Relaxed structures: Ag5Bi2O6

In Ag5Bi2O6, one Ag atom in 15 (3-fold site) was replaced by Mn or Cu. All runs used one cell of 39 atoms, in which the atoms and the lattice relaxed.

Ag5Bi2O6 (P-31m), relaxed in r2SCAN:
{"group": "P-31m", "cell": {"a": 6.084, "c": 6.437}, "sites": [["Ag", "2e", 0, 0, 0.2327], ["Ag", "3f", 0, 0.5, 0], ["Bi", "2d", "1/3", "2/3", 0.5], ["O", "6k", 0, 0.3737, 0.3019]]}

Ag5Bi2O6 (P-31m), relaxed in PBEsol:
{"group": "P-31m", "cell": {"a": 6.029, "c": 6.412}, "sites": [["Ag", "2e", 0, 0, 0.2251], ["Ag", "3f", 0, 0.5, 0], ["Bi", "2d", "1/3", "2/3", 0.5], ["O", "6k", 0, 0.3714, 0.2992]]}

Ag5Bi2O6 (P-31m), relaxed in HSE06:
{"group": "P-31m", "cell": {"a": 6.136, "c": 6.401}, "sites": [["Ag", "2e", 0, 0, 0.2543], ["Ag", "3f", 0, 0.5, 0], ["Bi", "2d", "1/3", "2/3", 0.5], ["O", "6k", 0, 0.3763, 0.3047]]}

Mn substituting for Ag (3-fold site) in Ag5Bi2O6 (P-31m), 1 in 15, spin-polarized, relaxed in r2SCAN:
{"group": "R3m", "cell": {"a": 10.43, "c": 19.794}, "sites": [["Ag", "3a", 0, 0, 0.0735], ["Ag", "3a", 0, 0, 0.261], ["Ag", "3a", 0, 0, 0.4099], ["Ag", "3a", 0, 0, 0.5872], ["Ag", "3a", 0, 0, 0.7355], ["Ag", "9b", 0.0132, 0.5066, 0.6753], ["Ag", "9b", 0.0147, 0.5073, 0.9988], ["Ag", "9b", 0.0226, 0.5113, 0.3267], ["Bi", "18c", 0.0026, 0.3338, 0.8317], ["Mn", "3a", 0, 0, 0.9322], ["O", "9b", 0.0875, 0.5437, 0.9], ["O", "9b", 0.0916, 0.5458, 0.2244], ["O", "9b", 0.093, 0.1859, 0.9186], ["O", "9b", 0.2021, 0.4042, 0.4297], ["O", "9b", 0.2078, 0.4156, 0.1094], ["O", "9b", 0.2082, 0.4164, 0.7539]]}

Mn substituting for Ag (3-fold site) in Ag5Bi2O6 (P-31m), 1 in 15, spin-polarized, relaxed in PBEsol:
{"group": "R3m", "cell": {"a": 10.34, "c": 19.647}, "sites": [["Ag", "3a", 0, 0, 0.069], ["Ag", "3a", 0, 0, 0.2636], ["Ag", "3a", 0, 0, 0.408], ["Ag", "3a", 0, 0, 0.5888], ["Ag", "3a", 0, 0, 0.734], ["Ag", "9b", 0.014, 0.507, 0.6741], ["Ag", "9b", 0.0143, 0.5072, 0.9992], ["Ag", "9b", 0.0208, 0.5104, 0.328], ["Bi", "18c", 0.0035, 0.3339, 0.8321], ["Mn", "3a", 0, 0, 0.9313], ["O", "9b", 0.0895, 0.5447, 0.9007], ["O", "9b", 0.0921, 0.5461, 0.2266], ["O", "9b", 0.0935, 0.1871, 0.9168], ["O", "9b", 0.204, 0.4079, 0.4294], ["O", "9b", 0.2083, 0.4167, 0.1077], ["O", "9b", 0.2089, 0.4177, 0.755]]}

Mn substituting for Ag (3-fold site) in Ag5Bi2O6 (P-31m), 1 in 15, spin-polarized, relaxed in HSE06:
{"group": "R3m", "cell": {"a": 10.568, "c": 19.663}, "sites": [["Ag", "3a", 0, 0, 0.0814], ["Ag", "3a", 0, 0, 0.2473], ["Ag", "3a", 0, 0, 0.4212], ["Ag", "3a", 0, 0, 0.581], ["Ag", "3a", 0, 0, 0.7422], ["Ag", "9b", 0.0119, 0.5059, 0.9982], ["Ag", "9b", 0.0191, 0.5096, 0.3272], ["Ag", "9b", 0.022, 0.511, 0.6762], ["Bi", "18c", 0.0004, 0.3329, 0.1648], ["Mn", "3a", 0, 0, 0.9261], ["O", "9b", 0.0853, 0.5427, 0.8992], ["O", "9b", 0.0909, 0.5454, 0.2246], ["O", "9b", 0.0917, 0.1833, 0.9174], ["O", "9b", 0.2016, 0.4032, 0.43], ["O", "9b", 0.2071, 0.4142, 0.1089], ["O", "9b", 0.2081, 0.4162, 0.7558]]}

Cu substituting for Ag (3-fold site) in Ag5Bi2O6 (P-31m), 1 in 15, spin-polarized, relaxed in r2SCAN:
{"group": "R3m", "cell": {"a": 10.483, "c": 19.319}, "sites": [["Ag", "3a", 0, 0, 0.073], ["Ag", "3a", 0, 0, 0.2586], ["Ag", "3a", 0, 0, 0.4129], ["Ag", "3a", 0, 0, 0.591], ["Ag", "3a", 0, 0, 0.7439], ["Ag", "9b", 0.0091, 0.5045, 0.001], ["Ag", "9b", 0.0128, 0.5064, 0.3323], ["Ag", "9b", 0.0217, 0.5109, 0.6689], ["Bi", "18c", 0.0004, 0.3346, 0.5006], ["Cu", "3a", 0, 0, 0.9085], ["O", "9b", 0.0889, 0.5445, 0.9007], ["O", "9b", 0.0908, 0.5454, 0.2304], ["O", "9b", 0.1043, 0.2085, 0.903], ["O", "9b", 0.2069, 0.4138, 0.1023], ["O", "9b", 0.207, 0.4141, 0.4335], ["O", "9b", 0.208, 0.416, 0.7639]]}

Cu substituting for Ag (3-fold site) in Ag5Bi2O6 (P-31m), 1 in 15, spin-polarized, relaxed in PBEsol (doubtful):
{"group": "R3m", "cell": {"a": 10.387, "c": 19.2}, "sites": [["Ag", "3a", 0, 0, 0.0595], ["Ag", "3a", 0, 0, 0.2635], ["Ag", "3a", 0, 0, 0.4127], ["Ag", "3a", 0, 0, 0.5923], ["Ag", "3a", 0, 0, 0.7416], ["Ag", "9b", 0.007, 0.5035, 0.0009], ["Ag", "9b", 0.0098, 0.5049, 0.334], ["Ag", "9b", 0.0188, 0.5094, 0.668], ["Bi", "18c", 0.0005, 0.335, 0.5009], ["Cu", "3a", 0, 0, 0.9107], ["O", "9b", 0.0898, 0.5449, 0.2331], ["O", "9b", 0.0899, 0.5449, 0.9012], ["O", "9b", 0.1069, 0.2138, 0.9022], ["O", "9b", 0.2078, 0.4156, 0.1007], ["O", "9b", 0.2084, 0.4168, 0.4329], ["O", "9b", 0.2099, 0.4197, 0.7652]]}
